Relaxed structures from a DFT study of these cases:
- a single Ti adatom on Ru(0001)
- a 2-atom Ti cluster on Ru(0001)
- a 3-atom Ti cluster on Ru(0001)
- a 4-atom Ti cluster on Ru(0001)
- a 5-atom Ti cluster on Ru(0001)
- a 6-atom Ti cluster on Ru(0001)

They can include metastable forms and reference structures, such as a clean host or a free molecule. Learned potentials proposed many of the starting structures, and made any amorphous part.

A slab (Ru64Ti), relaxed in r2SCAN+rVV10 with the first 32 atoms held:
65
Lattice="10.7864 0 0 5.3932 9.3413 0 0 0 24.9" pbc="T T F"
Ru 0 0 2
Ru 2.697 0 2
Ru 5.393 0 2
Ru 8.09 0 2
Ru 1.348 2.335 2
Ru 4.045 2.335 2
Ru 6.742 2.335 2
Ru 9.438 2.335 2
Ru 2.697 4.671 2
Ru 5.393 4.671 2
Ru 8.09 4.671 2
Ru 10.786 4.671 2
Ru 4.045 7.006 2
Ru 6.742 7.006 2
Ru 9.438 7.006 2
Ru 12.135 7.006 2
Ru 2.697 1.557 4.127
Ru 5.393 1.557 4.127
Ru 8.09 1.557 4.127
Ru 10.786 1.557 4.127
Ru 4.045 3.892 4.127
Ru 6.742 3.892 4.127
Ru 9.438 3.892 4.127
Ru 12.135 3.892 4.127
Ru 5.393 6.228 4.127
Ru 8.09 6.228 4.127
Ru 10.786 6.228 4.127
Ru 13.483 6.228 4.127
Ru 6.742 8.563 4.127
Ru 9.438 8.563 4.127
Ru 12.135 8.563 4.127
Ru 14.831 8.563 4.127
Ru 1.348 2.336 6.245
Ru 6.742 2.336 6.246
Ru 9.438 2.333 6.246
Ru 2.71 4.666 6.237
Ru 5.381 4.667 6.237
Ru 8.088 4.672 6.246
Ru 10.789 4.672 6.246
Ru 4.045 7.006 6.243
Ru 6.739 7.019 6.237
Ru 9.438 7.006 6.246
Ru 12.137 7.02 6.237
Ru 5.404 9.333 6.237
Ru 13.473 9.333 6.237
Ru 2.705 0.005 6.259
Ru 5.386 0.005 6.259
Ru 4.045 2.326 6.259
Ru 2.687 1.563 8.308
Ru 5.404 1.563 8.308
Ru 8.093 1.553 8.309
Ru 10.785 1.553 8.309
Ru 4.045 3.889 8.325
Ru 6.739 3.897 8.309
Ru 9.439 3.893 8.298
Ru 12.138 3.897 8.309
Ru 8.085 6.228 8.309
Ru 10.792 6.228 8.309
Ru 6.745 8.565 8.325
Ru 9.439 8.552 8.308
Ru 12.132 8.565 8.325
Ru 5.467 6.186 8.365
Ru 13.41 6.185 8.363
Ru 14.832 8.649 8.364
Ti 4.044 7.006 10.069

A slab (Ru64Ti), relaxed in RPBE with the first 32 atoms held:
65
Lattice="10.9376 0 0 5.4688 9.4723 0 0 0 25.2491" pbc="T T F"
Ru 0 0 2.028
Ru 2.735 0 2.028
Ru 5.469 0 2.028
Ru 8.203 0 2.028
Ru 1.367 2.368 2.028
Ru 4.102 2.368 2.028
Ru 6.837 2.368 2.028
Ru 9.57 2.368 2.028
Ru 2.735 4.737 2.028
Ru 5.469 4.737 2.028
Ru 8.203 4.737 2.028
Ru 10.937 4.737 2.028
Ru 4.102 7.104 2.028
Ru 6.836 7.104 2.028
Ru 9.57 7.104 2.028
Ru 12.305 7.104 2.028
Ru 2.735 1.579 4.185
Ru 5.469 1.579 4.185
Ru 8.203 1.579 4.185
Ru 10.937 1.579 4.185
Ru 4.102 3.947 4.185
Ru 6.836 3.947 4.185
Ru 9.57 3.947 4.185
Ru 12.305 3.947 4.185
Ru 5.469 6.315 4.185
Ru 8.203 6.315 4.185
Ru 10.937 6.315 4.185
Ru 13.672 6.315 4.185
Ru 6.837 8.683 4.185
Ru 9.57 8.683 4.185
Ru 12.305 8.683 4.185
Ru 15.039 8.683 4.185
Ru 2.742 0.005 6.346
Ru 5.46 0.005 6.346
Ru 1.366 2.368 6.332
Ru 4.101 2.359 6.346
Ru 6.836 2.368 6.332
Ru 9.57 2.365 6.333
Ru 2.747 4.732 6.323
Ru 5.456 4.732 6.323
Ru 8.201 4.738 6.332
Ru 10.94 4.737 6.332
Ru 4.101 7.104 6.327
Ru 6.833 7.118 6.323
Ru 9.57 7.104 6.332
Ru 12.307 7.118 6.323
Ru 5.479 9.463 6.323
Ru 13.662 9.463 6.323
Ru 2.723 1.585 8.421
Ru 5.48 1.585 8.421
Ru 8.206 1.574 8.421
Ru 10.934 1.574 8.421
Ru 4.101 3.941 8.438
Ru 9.57 3.947 8.41
Ru 6.833 3.952 8.421
Ru 12.307 3.952 8.421
Ru 8.197 6.314 8.421
Ru 10.944 6.314 8.421
Ru 6.84 8.686 8.438
Ru 9.57 8.67 8.421
Ru 12.3 8.686 8.438
Ru 5.542 6.273 8.482
Ru 13.599 6.273 8.482
Ru 15.039 8.767 8.482
Ti 4.102 7.104 10.208

A slab (Ru64Ti), relaxed in PBEsol with the first 32 atoms held:
65
Lattice="10.7644 0 0 5.3822 9.3222 0 0 0 24.8492" pbc="T T F"
Ru 0 0 1.996
Ru 2.692 0 1.996
Ru 5.382 0 1.996
Ru 8.073 0 1.996
Ru 1.345 2.33 1.996
Ru 4.037 2.33 1.996
Ru 6.728 2.33 1.996
Ru 9.419 2.33 1.996
Ru 2.692 4.662 1.996
Ru 5.382 4.662 1.996
Ru 8.073 4.662 1.996
Ru 10.764 4.662 1.996
Ru 4.037 6.992 1.996
Ru 6.728 6.992 1.996
Ru 9.419 6.992 1.996
Ru 12.11 6.992 1.996
Ru 2.692 1.554 4.119
Ru 5.382 1.554 4.119
Ru 8.073 1.554 4.119
Ru 10.764 1.554 4.119
Ru 4.037 3.884 4.119
Ru 6.728 3.884 4.119
Ru 9.419 3.884 4.119
Ru 12.11 3.884 4.119
Ru 5.382 6.215 4.119
Ru 8.073 6.215 4.119
Ru 10.764 6.215 4.119
Ru 13.456 6.215 4.119
Ru 6.728 8.546 4.119
Ru 9.419 8.546 4.119
Ru 12.11 8.546 4.119
Ru 14.801 8.546 4.119
Ru 2.698 0.004 6.246
Ru 5.375 0.004 6.246
Ru 4.037 2.323 6.246
Ru 6.729 2.331 6.234
Ru 9.419 2.328 6.233
Ru 12.109 2.331 6.233
Ru 2.703 4.657 6.225
Ru 5.37 4.657 6.225
Ru 8.071 4.663 6.233
Ru 10.767 4.663 6.233
Ru 4.037 6.992 6.229
Ru 6.726 7.005 6.225
Ru 9.419 6.991 6.234
Ru 12.112 7.004 6.225
Ru 5.392 9.314 6.225
Ru 13.445 9.314 6.225
Ru 2.681 1.559 8.294
Ru 5.392 1.559 8.294
Ru 8.075 1.551 8.294
Ru 10.762 1.551 8.294
Ru 4.036 3.88 8.312
Ru 6.726 3.888 8.294
Ru 9.419 3.884 8.283
Ru 12.111 3.888 8.294
Ru 5.452 6.174 8.344
Ru 8.069 6.214 8.294
Ru 10.768 6.214 8.294
Ru 13.385 6.174 8.345
Ru 6.731 8.547 8.312
Ru 9.419 8.534 8.294
Ru 12.106 8.547 8.312
Ru 14.801 8.627 8.344
Ti 4.037 6.992 10.05

A slab (Ru64Ti2), relaxed in r2SCAN+rVV10 with the first 32 atoms held:
66
Lattice="10.7864 0 0 5.3932 9.3413 0 0 0 24.9" pbc="T T F"
Ru 0 0 2
Ru 2.697 0 2
Ru 5.393 0 2
Ru 8.09 0 2
Ru 1.348 2.335 2
Ru 4.045 2.335 2
Ru 6.742 2.335 2
Ru 9.438 2.335 2
Ru 2.697 4.671 2
Ru 5.393 4.671 2
Ru 8.09 4.671 2
Ru 10.786 4.671 2
Ru 4.045 7.006 2
Ru 6.742 7.006 2
Ru 9.438 7.006 2
Ru 12.135 7.006 2
Ru 2.697 1.557 4.127
Ru 5.393 1.557 4.127
Ru 8.09 1.557 4.127
Ru 10.786 1.557 4.127
Ru 4.045 3.892 4.127
Ru 6.742 3.892 4.127
Ru 9.438 3.892 4.127
Ru 12.135 3.892 4.127
Ru 5.393 6.228 4.127
Ru 8.09 6.228 4.127
Ru 10.786 6.228 4.127
Ru 13.483 6.228 4.127
Ru 6.742 8.563 4.127
Ru 9.438 8.563 4.127
Ru 12.135 8.563 4.127
Ru 14.831 8.563 4.127
Ru -0.001 0 6.241
Ru 6.734 2.322 6.233
Ru 9.454 2.329 6.222
Ru 5.378 4.671 6.233
Ru 8.091 4.671 6.239
Ru 10.787 4.676 6.244
Ru 6.744 7.023 6.221
Ru 9.442 7.004 6.244
Ru 12.144 7.012 6.209
Ru 14.822 7.008 6.236
Ru 13.48 9.333 6.236
Ru 2.698 0.005 6.255
Ru 5.395 0.015 6.253
Ru 1.353 2.334 6.255
Ru 4.039 2.332 6.26
Ru 2.711 4.665 6.253
Ru 2.69 1.554 8.304
Ru 5.391 1.563 8.33
Ru 10.789 1.553 8.321
Ru 4.049 3.888 8.33
Ru 6.732 3.887 8.301
Ru 9.437 3.897 8.301
Ru 12.125 3.893 8.306
Ru 8.093 6.224 8.301
Ru 10.792 6.231 8.312
Ru 6.739 8.567 8.321
Ru 9.434 8.554 8.307
Ru 8.099 1.652 8.355
Ru 5.48 6.188 8.355
Ru 13.41 6.18 8.379
Ru 12.057 8.524 8.379
Ru 14.866 8.583 8.463
Ti 7.931 0.215 10.107
Ti 4.152 6.762 10.107

A slab (Ru64Ti2), relaxed in RPBE with the first 32 atoms held:
66
Lattice="10.9376 0 0 5.4688 9.4723 0 0 0 25.2491" pbc="T T F"
Ru 0 0 2.028
Ru 2.735 0 2.028
Ru 5.469 0 2.028
Ru 8.203 0 2.028
Ru 1.367 2.368 2.028
Ru 4.102 2.368 2.028
Ru 6.837 2.368 2.028
Ru 9.57 2.368 2.028
Ru 2.735 4.737 2.028
Ru 5.469 4.737 2.028
Ru 8.203 4.737 2.028
Ru 10.937 4.737 2.028
Ru 4.102 7.104 2.028
Ru 6.836 7.104 2.028
Ru 9.57 7.104 2.028
Ru 12.305 7.104 2.028
Ru 2.735 1.579 4.185
Ru 5.469 1.579 4.185
Ru 8.203 1.579 4.185
Ru 10.937 1.579 4.185
Ru 4.102 3.947 4.185
Ru 6.836 3.947 4.185
Ru 9.57 3.947 4.185
Ru 12.305 3.947 4.185
Ru 5.469 6.315 4.185
Ru 8.203 6.315 4.185
Ru 10.937 6.315 4.185
Ru 13.672 6.315 4.185
Ru 6.837 8.683 4.185
Ru 9.57 8.683 4.185
Ru 12.305 8.683 4.185
Ru 15.039 8.683 4.185
Ru -0.001 0 6.327
Ru 2.736 0.005 6.341
Ru 5.471 0.016 6.34
Ru 1.372 2.367 6.341
Ru 4.096 2.365 6.347
Ru 6.828 2.355 6.32
Ru 9.587 2.362 6.308
Ru 2.749 4.73 6.34
Ru 5.454 4.736 6.32
Ru 8.204 4.737 6.325
Ru 10.938 4.741 6.33
Ru 6.838 7.122 6.308
Ru 9.575 7.102 6.33
Ru 12.314 7.11 6.296
Ru 15.03 7.106 6.322
Ru 13.669 9.464 6.322
Ru 2.728 1.575 8.417
Ru 5.467 1.585 8.443
Ru 10.94 1.575 8.435
Ru 4.106 3.942 8.443
Ru 6.827 3.942 8.414
Ru 12.295 3.948 8.42
Ru 9.569 3.952 8.414
Ru 8.207 6.312 8.414
Ru 10.943 6.318 8.426
Ru 6.833 8.687 8.435
Ru 9.566 8.674 8.42
Ru 8.213 1.675 8.469
Ru 5.557 6.275 8.468
Ru 13.598 6.267 8.493
Ru 12.226 8.643 8.493
Ru 15.075 8.704 8.578
Ti 8.042 0.218 10.246
Ti 4.21 6.856 10.246

A slab (Ru64Ti2), relaxed in PBEsol with the first 32 atoms held:
66
Lattice="10.7644 0 0 5.3822 9.3222 0 0 0 24.8492" pbc="T T F"
Ru 0 0 1.996
Ru 2.692 0 1.996
Ru 5.382 0 1.996
Ru 8.073 0 1.996
Ru 1.345 2.33 1.996
Ru 4.037 2.33 1.996
Ru 6.728 2.33 1.996
Ru 9.419 2.33 1.996
Ru 2.692 4.662 1.996
Ru 5.382 4.662 1.996
Ru 8.073 4.662 1.996
Ru 10.764 4.662 1.996
Ru 4.037 6.992 1.996
Ru 6.728 6.992 1.996
Ru 9.419 6.992 1.996
Ru 12.11 6.992 1.996
Ru 2.692 1.554 4.119
Ru 5.382 1.554 4.119
Ru 8.073 1.554 4.119
Ru 10.764 1.554 4.119
Ru 4.037 3.884 4.119
Ru 6.728 3.884 4.119
Ru 9.419 3.884 4.119
Ru 12.11 3.884 4.119
Ru 5.382 6.215 4.119
Ru 8.073 6.215 4.119
Ru 10.764 6.215 4.119
Ru 13.456 6.215 4.119
Ru 6.728 8.546 4.119
Ru 9.419 8.546 4.119
Ru 12.11 8.546 4.119
Ru 14.801 8.546 4.119
Ru 0.001 0.001 6.227
Ru 2.692 0.003 6.243
Ru 5.384 0.014 6.239
Ru 1.349 2.33 6.243
Ru 4.032 2.328 6.249
Ru 6.72 2.319 6.222
Ru 9.434 2.324 6.211
Ru 2.704 4.655 6.239
Ru 5.369 4.661 6.222
Ru 8.073 4.661 6.226
Ru 10.765 4.666 6.231
Ru 6.73 7.008 6.211
Ru 9.423 6.99 6.231
Ru 12.118 6.997 6.2
Ru 14.793 6.993 6.223
Ru 13.452 9.315 6.223
Ru 2.685 1.55 8.289
Ru 5.38 1.559 8.317
Ru 8.082 1.642 8.336
Ru 10.767 1.551 8.308
Ru 4.04 3.88 8.317
Ru 6.72 3.88 8.288
Ru 9.418 3.89 8.286
Ru 12.1 3.885 8.292
Ru 5.463 6.179 8.336
Ru 8.078 6.211 8.286
Ru 10.766 6.216 8.297
Ru 6.726 8.549 8.308
Ru 9.414 8.537 8.292
Ru 13.386 6.17 8.361
Ru 12.037 8.508 8.361
Ru 14.835 8.565 8.431
Ti 7.924 0.2 10.09
Ti 4.135 6.763 10.09

A slab (Ru64Ti3), relaxed in r2SCAN+rVV10 with the first 32 atoms held:
67
Lattice="10.7864 0 0 5.3932 9.3413 0 0 0 24.9" pbc="T T F"
Ru 0 0 2
Ru 2.697 0 2
Ru 5.393 0 2
Ru 8.09 0 2
Ru 1.348 2.335 2
Ru 4.045 2.335 2
Ru 6.742 2.335 2
Ru 9.438 2.335 2
Ru 2.697 4.671 2
Ru 5.393 4.671 2
Ru 8.09 4.671 2
Ru 10.786 4.671 2
Ru 4.045 7.006 2
Ru 6.742 7.006 2
Ru 9.438 7.006 2
Ru 12.135 7.006 2
Ru 2.697 1.557 4.127
Ru 5.393 1.557 4.127
Ru 8.09 1.557 4.127
Ru 10.786 1.557 4.127
Ru 4.045 3.892 4.127
Ru 6.742 3.892 4.127
Ru 9.438 3.892 4.127
Ru 12.135 3.892 4.127
Ru 5.393 6.228 4.127
Ru 8.09 6.228 4.127
Ru 10.786 6.228 4.127
Ru 13.483 6.228 4.127
Ru 6.742 8.563 4.127
Ru 9.438 8.563 4.127
Ru 12.135 8.563 4.127
Ru 14.831 8.563 4.127
Ru 2.695 0.003 6.244
Ru 8.095 0.003 6.244
Ru 4.038 2.323 6.228
Ru 6.752 2.324 6.228
Ru 5.395 4.672 6.231
Ru 8.107 4.671 6.227
Ru 10.788 4.668 6.244
Ru 13.469 4.671 6.227
Ru 6.75 7.021 6.228
Ru 9.45 7.013 6.225
Ru 12.127 7.013 6.225
Ru 14.826 7.021 6.228
Ru 10.788 9.331 6.225
Ru 10.789 0.007 6.26
Ru 9.445 2.334 6.26
Ru 12.132 2.334 6.26
Ru 2.695 1.565 8.322
Ru 8.094 1.565 8.323
Ru 10.788 1.558 8.299
Ru 4.042 3.891 8.293
Ru 6.747 3.89 8.293
Ru 9.435 3.888 8.323
Ru 12.141 3.888 8.322
Ru 5.394 6.234 8.293
Ru 6.736 8.562 8.323
Ru 14.841 8.562 8.322
Ru 5.395 1.649 8.357
Ru 8.012 6.183 8.357
Ru 13.563 6.184 8.356
Ru 10.788 6.167 8.47
Ru 9.386 8.595 8.471
Ru 12.19 8.595 8.472
Ti 5.399 0.294 10.165
Ti 9.192 6.864 10.164
Ti 12.393 6.865 10.165

A slab (Ru64Ti3), relaxed in RPBE with the first 32 atoms held:
67
Lattice="10.9376 0 0 5.4688 9.4723 0 0 0 25.2491" pbc="T T F"
Ru 0 0 2.028
Ru 2.735 0 2.028
Ru 5.469 0 2.028
Ru 8.203 0 2.028
Ru 1.367 2.368 2.028
Ru 4.102 2.368 2.028
Ru 6.837 2.368 2.028
Ru 9.57 2.368 2.028
Ru 2.735 4.737 2.028
Ru 5.469 4.737 2.028
Ru 8.203 4.737 2.028
Ru 10.937 4.737 2.028
Ru 4.102 7.104 2.028
Ru 6.836 7.104 2.028
Ru 9.57 7.104 2.028
Ru 12.305 7.104 2.028
Ru 2.735 1.579 4.185
Ru 5.469 1.579 4.185
Ru 8.203 1.579 4.185
Ru 10.937 1.579 4.185
Ru 4.102 3.947 4.185
Ru 6.836 3.947 4.185
Ru 9.57 3.947 4.185
Ru 12.305 3.947 4.185
Ru 5.469 6.315 4.185
Ru 8.203 6.315 4.185
Ru 10.937 6.315 4.185
Ru 13.672 6.315 4.185
Ru 6.837 8.683 4.185
Ru 9.57 8.683 4.185
Ru 12.305 8.683 4.185
Ru 15.039 8.683 4.185
Ru 2.73 0.002 6.329
Ru 8.207 0.002 6.329
Ru 10.937 0.006 6.349
Ru 4.092 2.355 6.314
Ru 6.844 2.354 6.314
Ru 9.575 2.365 6.35
Ru 12.299 2.365 6.35
Ru 5.468 4.736 6.315
Ru 8.219 4.735 6.314
Ru 10.937 4.731 6.329
Ru 13.656 4.735 6.314
Ru 6.843 7.118 6.314
Ru 9.579 7.109 6.308
Ru 12.295 7.109 6.308
Ru 15.031 7.118 6.314
Ru 10.937 9.462 6.308
Ru 2.732 1.586 8.436
Ru 8.204 1.587 8.436
Ru 10.937 1.579 8.413
Ru 4.098 3.945 8.405
Ru 6.838 3.945 8.405
Ru 9.564 3.942 8.436
Ru 12.31 3.942 8.436
Ru 5.468 6.318 8.405
Ru 6.828 8.68 8.436
Ru 15.046 8.68 8.436
Ru 5.468 1.665 8.476
Ru 8.128 6.272 8.477
Ru 13.746 6.272 8.476
Ru 10.937 6.252 8.589
Ru 9.516 8.714 8.589
Ru 12.359 8.714 8.588
Ti 5.471 0.286 10.305
Ti 9.326 6.963 10.307
Ti 12.554 6.963 10.305

A slab (Ru64Ti3), relaxed in PBEsol with the first 32 atoms held:
67
Lattice="10.7644 0 0 5.3822 9.3222 0 0 0 24.8492" pbc="T T F"
Ru 0 0 1.996
Ru 2.692 0 1.996
Ru 5.382 0 1.996
Ru 8.073 0 1.996
Ru 1.345 2.33 1.996
Ru 4.037 2.33 1.996
Ru 6.728 2.33 1.996
Ru 9.419 2.33 1.996
Ru 2.692 4.662 1.996
Ru 5.382 4.662 1.996
Ru 8.073 4.662 1.996
Ru 10.764 4.662 1.996
Ru 4.037 6.992 1.996
Ru 6.728 6.992 1.996
Ru 9.419 6.992 1.996
Ru 12.11 6.992 1.996
Ru 2.692 1.554 4.119
Ru 5.382 1.554 4.119
Ru 8.073 1.554 4.119
Ru 10.764 1.554 4.119
Ru 4.037 3.884 4.119
Ru 6.728 3.884 4.119
Ru 9.419 3.884 4.119
Ru 12.11 3.884 4.119
Ru 5.382 6.215 4.119
Ru 8.073 6.215 4.119
Ru 10.764 6.215 4.119
Ru 13.456 6.215 4.119
Ru 6.728 8.546 4.119
Ru 9.419 8.546 4.119
Ru 12.11 8.546 4.119
Ru 14.801 8.546 4.119
Ru 2.686 0.003 6.23
Ru 8.077 0.002 6.23
Ru 10.764 0.004 6.249
Ru 4.027 2.318 6.216
Ru 6.736 2.318 6.216
Ru 9.422 2.328 6.249
Ru 12.105 2.328 6.249
Ru 5.382 4.661 6.217
Ru 8.088 4.659 6.216
Ru 10.764 4.656 6.23
Ru 13.44 4.659 6.216
Ru 6.733 7.005 6.216
Ru 9.427 6.997 6.213
Ru 12.1 6.997 6.213
Ru 14.794 7.005 6.216
Ru 10.764 9.311 6.213
Ru 2.688 1.561 8.309
Ru 5.382 1.639 8.338
Ru 8.075 1.561 8.309
Ru 10.764 1.554 8.286
Ru 4.033 3.882 8.281
Ru 6.731 3.882 8.281
Ru 9.413 3.879 8.309
Ru 12.115 3.878 8.309
Ru 5.382 6.219 8.28
Ru 7.999 6.172 8.338
Ru 13.529 6.172 8.338
Ru 6.72 8.544 8.309
Ru 14.808 8.543 8.309
Ru 10.764 6.154 8.441
Ru 9.366 8.575 8.441
Ru 12.162 8.575 8.441
Ti 5.384 0.281 10.14
Ti 9.178 6.853 10.139
Ti 12.354 6.853 10.14

A slab (Ru64Ti4), relaxed in r2SCAN+rVV10 with the first 32 atoms held:
68
Lattice="10.7864 0 0 5.3932 9.3413 0 0 0 24.9" pbc="T T F"
Ru 0 0 2
Ru 2.697 0 2
Ru 5.393 0 2
Ru 8.09 0 2
Ru 1.348 2.335 2
Ru 4.045 2.335 2
Ru 6.742 2.335 2
Ru 9.438 2.335 2
Ru 2.697 4.671 2
Ru 5.393 4.671 2
Ru 8.09 4.671 2
Ru 10.786 4.671 2
Ru 4.045 7.006 2
Ru 6.742 7.006 2
Ru 9.438 7.006 2
Ru 12.135 7.006 2
Ru 2.697 1.557 4.127
Ru 5.393 1.557 4.127
Ru 8.09 1.557 4.127
Ru 10.786 1.557 4.127
Ru 4.045 3.892 4.127
Ru 6.742 3.892 4.127
Ru 9.438 3.892 4.127
Ru 12.135 3.892 4.127
Ru 5.393 6.228 4.127
Ru 8.09 6.228 4.127
Ru 10.786 6.228 4.127
Ru 13.483 6.228 4.127
Ru 6.742 8.563 4.127
Ru 9.438 8.563 4.127
Ru 12.135 8.563 4.127
Ru 14.831 8.563 4.127
Ru 2.696 0.019 6.231
Ru 5.397 0.019 6.231
Ru 1.351 2.334 6.243
Ru 6.743 2.333 6.244
Ru 9.44 2.324 6.221
Ru 8.081 4.662 6.224
Ru 10.799 4.662 6.224
Ru 4.046 7.006 6.236
Ru 6.741 7.02 6.198
Ru 9.44 7.003 6.231
Ru 12.138 7.019 6.199
Ru 13.5 9.337 6.236
Ru 16.166 9.338 6.236
Ru 4.047 2.34 6.258
Ru 2.714 4.673 6.256
Ru 5.38 4.673 6.255
Ru 2.702 1.563 8.319
Ru 5.391 1.563 8.319
Ru 4.046 3.866 8.335
Ru 6.742 3.882 8.324
Ru 12.136 3.883 8.325
Ru 8.097 6.226 8.299
Ru 10.781 6.225 8.299
Ru 6.827 8.523 8.348
Ru 12.051 8.523 8.347
Ru 9.439 8.557 8.293
Ru 9.44 3.975 8.351
Ru 5.485 6.187 8.392
Ru 13.394 6.188 8.396
Ru 8.041 1.574 8.469
Ru 10.838 1.575 8.468
Ru 14.833 8.512 8.526
Ti 4.049 6.316 10.145
Ti 9.439 2.647 10.161
Ti 5.67 9.248 10.181
Ti 13.212 9.248 10.181

A slab (Ru64Ti4, net moment 4.8 μB), relaxed in r2SCAN+rVV10 with the first 32 atoms held:
68
Lattice="10.7864 0 0 5.3932 9.3413 0 0 0 24.9" pbc="T T F"
Ru 0 0 2
Ru 2.697 0 2
Ru 5.393 0 2
Ru 8.09 0 2
Ru 1.348 2.335 2
Ru 4.045 2.335 2
Ru 6.742 2.335 2
Ru 9.438 2.335 2
Ru 2.697 4.671 2
Ru 5.393 4.671 2
Ru 8.09 4.671 2
Ru 10.786 4.671 2
Ru 4.045 7.006 2
Ru 6.742 7.006 2
Ru 9.438 7.006 2
Ru 12.135 7.006 2
Ru 2.697 1.557 4.127
Ru 5.393 1.557 4.127
Ru 8.09 1.557 4.127
Ru 10.786 1.557 4.127
Ru 4.045 3.892 4.127
Ru 6.742 3.892 4.127
Ru 9.438 3.892 4.127
Ru 12.135 3.892 4.127
Ru 5.393 6.228 4.127
Ru 8.09 6.228 4.127
Ru 10.786 6.228 4.127
Ru 13.483 6.228 4.127
Ru 6.742 8.563 4.127
Ru 9.438 8.563 4.127
Ru 12.135 8.563 4.127
Ru 14.831 8.563 4.127
Ru 2.691 0.017 6.232
Ru 5.402 0.017 6.232
Ru 8.102 0.007 6.232
Ru 10.778 0.007 6.231
Ru 1.359 2.341 6.241
Ru 6.735 2.341 6.241
Ru 9.44 2.325 6.232
Ru 8.082 4.658 6.232
Ru 10.798 4.658 6.232
Ru 4.047 6.997 6.241
Ru 6.726 7.006 6.232
Ru 9.44 7.007 6.239
Ru 12.153 7.006 6.232
Ru 4.047 2.339 6.259
Ru 2.701 4.671 6.258
Ru 5.393 4.67 6.258
Ru 2.699 1.55 8.324
Ru 5.395 1.55 8.323
Ru 4.046 3.893 8.302
Ru 6.749 3.897 8.323
Ru 12.13 3.898 8.324
Ru 9.44 3.982 8.333
Ru 5.401 6.232 8.323
Ru 8.084 6.225 8.296
Ru 10.795 6.224 8.295
Ru 13.478 6.232 8.323
Ru 6.82 8.52 8.333
Ru 12.06 8.52 8.332
Ru 9.44 8.572 8.295
Ru 8.043 1.587 8.443
Ru 10.837 1.586 8.444
Ru 14.834 8.508 8.443
Ti 9.447 2.526 10.245
Ti 5.562 9.255 10.245
Ti 13.329 9.252 10.243
Ti 9.447 0.784 12.361

A slab (Ru64Ti4), relaxed in RPBE with the first 32 atoms held:
68
Lattice="10.9376 0 0 5.4688 9.4723 0 0 0 25.2491" pbc="T T F"
Ru 0 0 2.028
Ru 2.735 0 2.028
Ru 5.469 0 2.028
Ru 8.203 0 2.028
Ru 1.367 2.368 2.028
Ru 4.102 2.368 2.028
Ru 6.837 2.368 2.028
Ru 9.57 2.368 2.028
Ru 2.735 4.737 2.028
Ru 5.469 4.737 2.028
Ru 8.203 4.737 2.028
Ru 10.937 4.737 2.028
Ru 4.102 7.104 2.028
Ru 6.836 7.104 2.028
Ru 9.57 7.104 2.028
Ru 12.305 7.104 2.028
Ru 2.735 1.579 4.185
Ru 5.469 1.579 4.185
Ru 8.203 1.579 4.185
Ru 10.937 1.579 4.185
Ru 4.102 3.947 4.185
Ru 6.836 3.947 4.185
Ru 9.57 3.947 4.185
Ru 12.305 3.947 4.185
Ru 5.469 6.315 4.185
Ru 8.203 6.315 4.185
Ru 10.937 6.315 4.185
Ru 13.672 6.315 4.185
Ru 6.837 8.683 4.185
Ru 9.57 8.683 4.185
Ru 12.305 8.683 4.185
Ru 15.039 8.683 4.185
Ru 2.73 0.019 6.317
Ru 5.473 0.019 6.317
Ru 1.368 2.364 6.328
Ru 4.101 2.371 6.35
Ru 6.835 2.364 6.328
Ru 9.57 2.357 6.305
Ru 2.751 4.737 6.342
Ru 5.452 4.737 6.342
Ru 8.192 4.728 6.308
Ru 10.948 4.728 6.308
Ru 4.101 7.102 6.319
Ru 6.833 7.116 6.286
Ru 9.57 7.099 6.316
Ru 12.307 7.116 6.286
Ru 13.686 9.467 6.319
Ru 16.392 9.467 6.319
Ru 2.738 1.582 8.432
Ru 5.465 1.582 8.432
Ru 4.101 3.925 8.447
Ru 6.837 3.938 8.435
Ru 12.304 3.938 8.435
Ru 8.21 6.312 8.411
Ru 10.931 6.312 8.411
Ru 9.57 8.675 8.403
Ru 9.57 4.03 8.465
Ru 5.558 6.271 8.511
Ru 13.583 6.271 8.511
Ru 6.92 8.644 8.467
Ru 12.221 8.645 8.467
Ru 8.151 1.598 8.588
Ru 10.989 1.598 8.588
Ru 15.039 8.632 8.641
Ti 9.572 2.68 10.301
Ti 4.101 6.476 10.288
Ti 5.737 9.387 10.322
Ti 13.403 9.389 10.322

A slab (Ru64Ti4), relaxed in PBEsol with the first 32 atoms held:
68
Lattice="10.7644 0 0 5.3822 9.3222 0 0 0 24.8492" pbc="T T F"
Ru 0 0 1.996
Ru 2.692 0 1.996
Ru 5.382 0 1.996
Ru 8.073 0 1.996
Ru 1.345 2.33 1.996
Ru 4.037 2.33 1.996
Ru 6.728 2.33 1.996
Ru 9.419 2.33 1.996
Ru 2.692 4.662 1.996
Ru 5.382 4.662 1.996
Ru 8.073 4.662 1.996
Ru 10.764 4.662 1.996
Ru 4.037 6.992 1.996
Ru 6.728 6.992 1.996
Ru 9.419 6.992 1.996
Ru 12.11 6.992 1.996
Ru 2.692 1.554 4.119
Ru 5.382 1.554 4.119
Ru 8.073 1.554 4.119
Ru 10.764 1.554 4.119
Ru 4.037 3.884 4.119
Ru 6.728 3.884 4.119
Ru 9.419 3.884 4.119
Ru 12.11 3.884 4.119
Ru 5.382 6.215 4.119
Ru 8.073 6.215 4.119
Ru 10.764 6.215 4.119
Ru 13.456 6.215 4.119
Ru 6.728 8.546 4.119
Ru 9.419 8.546 4.119
Ru 12.11 8.546 4.119
Ru 14.801 8.546 4.119
Ru 2.688 0.018 6.219
Ru 5.386 0.018 6.22
Ru 1.346 2.328 6.229
Ru 6.726 2.328 6.229
Ru 9.419 2.319 6.212
Ru 2.703 4.661 6.241
Ru 5.37 4.662 6.241
Ru 8.062 4.654 6.21
Ru 10.776 4.654 6.21
Ru 4.036 6.987 6.223
Ru 6.725 7.003 6.192
Ru 9.418 6.986 6.218
Ru 12.111 7.003 6.192
Ru 13.468 9.318 6.222
Ru 16.134 9.317 6.222
Ru 4.036 2.334 6.25
Ru 2.695 1.558 8.306
Ru 5.378 1.558 8.306
Ru 4.037 3.863 8.318
Ru 6.727 3.876 8.311
Ru 12.11 3.875 8.311
Ru 9.419 3.963 8.328
Ru 8.08 6.212 8.287
Ru 10.757 6.212 8.288
Ru 6.808 8.509 8.334
Ru 9.418 8.539 8.278
Ru 12.029 8.508 8.336
Ru 8.024 1.573 8.439
Ru 10.814 1.571 8.44
Ru 5.466 6.176 8.377
Ru 13.371 6.175 8.373
Ru 14.8 8.499 8.478
Ti 9.42 2.632 10.137
Ti 4.033 6.369 10.133
Ti 5.63 9.226 10.158
Ti 13.207 9.23 10.158
